Relaxed structures: Fm-3m CaSe(100) on Pnnm FeAs2(101)

2 cells of CaSe(100) on 1 of FeAs2(101), with [010] along [010]; the film is strained by +0.9% and +0.5% in the plane and +0.0% along its normal. The learned potential PET-MAD placed the film on the substrate, for up to three pairs of terminations. DFT then relaxed up to 6 Å on each side of the interface, with the rest of the substrate held and the rest of the film rigid, and the same atoms of each slab alone.

The interface (36 As, 14 Ca, 18 Fe and 14 Se atoms), relaxed in r2SCAN+rVV10:
82
Lattice="5.9521 0 0 0 5.9724 0 0 0 56" pbc="T T F"
As 0.867 1.219 7.399
As 2.109 4.206 7.393
Fe 2.918 2.101 7.824
Fe 0.061 5.087 7.821
As 5.118 2.955 7.969
As 3.812 5.944 7.969
As 2.159 2.828 9.836
As 0.819 5.809 9.837
Fe 2.988 0.652 10.27
Fe 5.941 3.637 10.271
As 5.124 1.507 10.674
As 3.806 4.496 10.675
As 2.158 1.445 12.312
As 0.818 4.431 12.312
Fe 0 2.266 12.76
Fe 2.976 5.252 12.76
As 5.134 0.1 13.209
As 3.794 3.087 13.209
As 2.158 0.072 14.824
As 0.818 3.058 14.824
Fe 0 0.893 15.273
Fe 2.976 3.879 15.273
As 3.794 1.714 15.722
As 5.134 4.7 15.722
As 0.818 1.685 17.337
As 2.158 4.671 17.337
Fe 2.976 2.506 17.786
Fe 0 5.492 17.786
As 3.794 0.341 18.234
As 5.134 3.327 18.234
As 0.818 0.312 19.85
As 2.158 3.298 19.85
Fe 2.976 1.133 20.299
Fe 0 4.119 20.299
As 5.134 1.954 20.747
As 3.794 4.94 20.747
As 2.158 1.925 22.363
As 0.818 4.911 22.363
Fe 0 2.746 22.812
Fe 2.976 5.732 22.812
As 5.134 0.581 23.26
As 3.794 3.567 23.26
As 2.145 0.51 24.896
As 0.832 3.496 24.896
Fe 0.015 1.384 25.311
Fe 2.961 4.37 25.311
As 3.829 2.188 25.741
As 5.1 5.174 25.74
As 0.85 2 27.578
As 2.128 4.986 27.579
Fe 3.043 2.876 27.739
Fe 5.886 5.861 27.739
As 3.813 0.756 28.232
As 5.116 3.742 28.231
Ca 0.018 0.159 30.789
Ca 2.962 3.146 30.789
Se 2.998 0.172 30.891
Se 5.934 3.158 30.891
Se 0.018 0.209 33.782
Ca 2.994 0.211 33.815
Se 2.963 3.195 33.782
Ca 5.938 3.197 33.815
Ca 0.002 0.208 36.743
Se 2.978 0.208 36.743
Se 0.002 3.194 36.743
Ca 2.978 3.194 36.743
Se 0.002 0.208 39.703
Ca 2.978 0.208 39.703
Ca 0.002 3.194 39.703
Se 2.978 3.194 39.703
Ca 0.002 0.208 42.662
Se 2.978 0.208 42.662
Se 0.002 3.194 42.662
Ca 2.978 3.194 42.662
Se 0.003 0.209 45.593
Ca 2.982 0.21 45.635
Ca 0.006 3.196 45.635
Se 2.979 3.195 45.593
Ca 0.005 0.21 48.48
Ca 2.982 3.196 48.48
Se 2.981 0.211 48.593
Se 0.005 3.197 48.593

The strained slab of Fm-3m CaSe(100) alone (14 Ca and 14 Se atoms), relaxed in r2SCAN+rVV10:
28
Lattice="5.9521 0 0 0 5.9724 0 0 0 32" pbc="T T F"
Se 2.98 0.192 7.109
Se 0.006 3.178 7.109
Ca 0.005 0.191 7.222
Ca 2.983 3.18 7.222
Se 0.003 0.192 10.109
Ca 2.981 0.19 10.067
Ca 0.005 3.175 10.067
Se 2.98 3.177 10.108
Ca 0.003 0.189 13.041
Se 2.979 0.189 13.041
Se 0.003 3.175 13.041
Ca 2.979 3.175 13.041
Se 0.003 0.189 16.001
Ca 2.979 0.189 16.001
Ca 0.003 3.175 16.001
Se 2.979 3.175 16.001
Ca 0.003 0.189 18.961
Se 2.979 0.189 18.961
Se 0.003 3.175 18.961
Ca 2.979 3.175 18.961
Se 0.003 0.191 21.892
Ca 2.982 0.191 21.933
Ca 0.006 3.177 21.933
Se 2.979 3.177 21.892
Ca 0.006 0.191 24.779
Ca 2.982 3.178 24.779
Se 2.982 0.192 24.891
Se 0.005 3.178 24.891
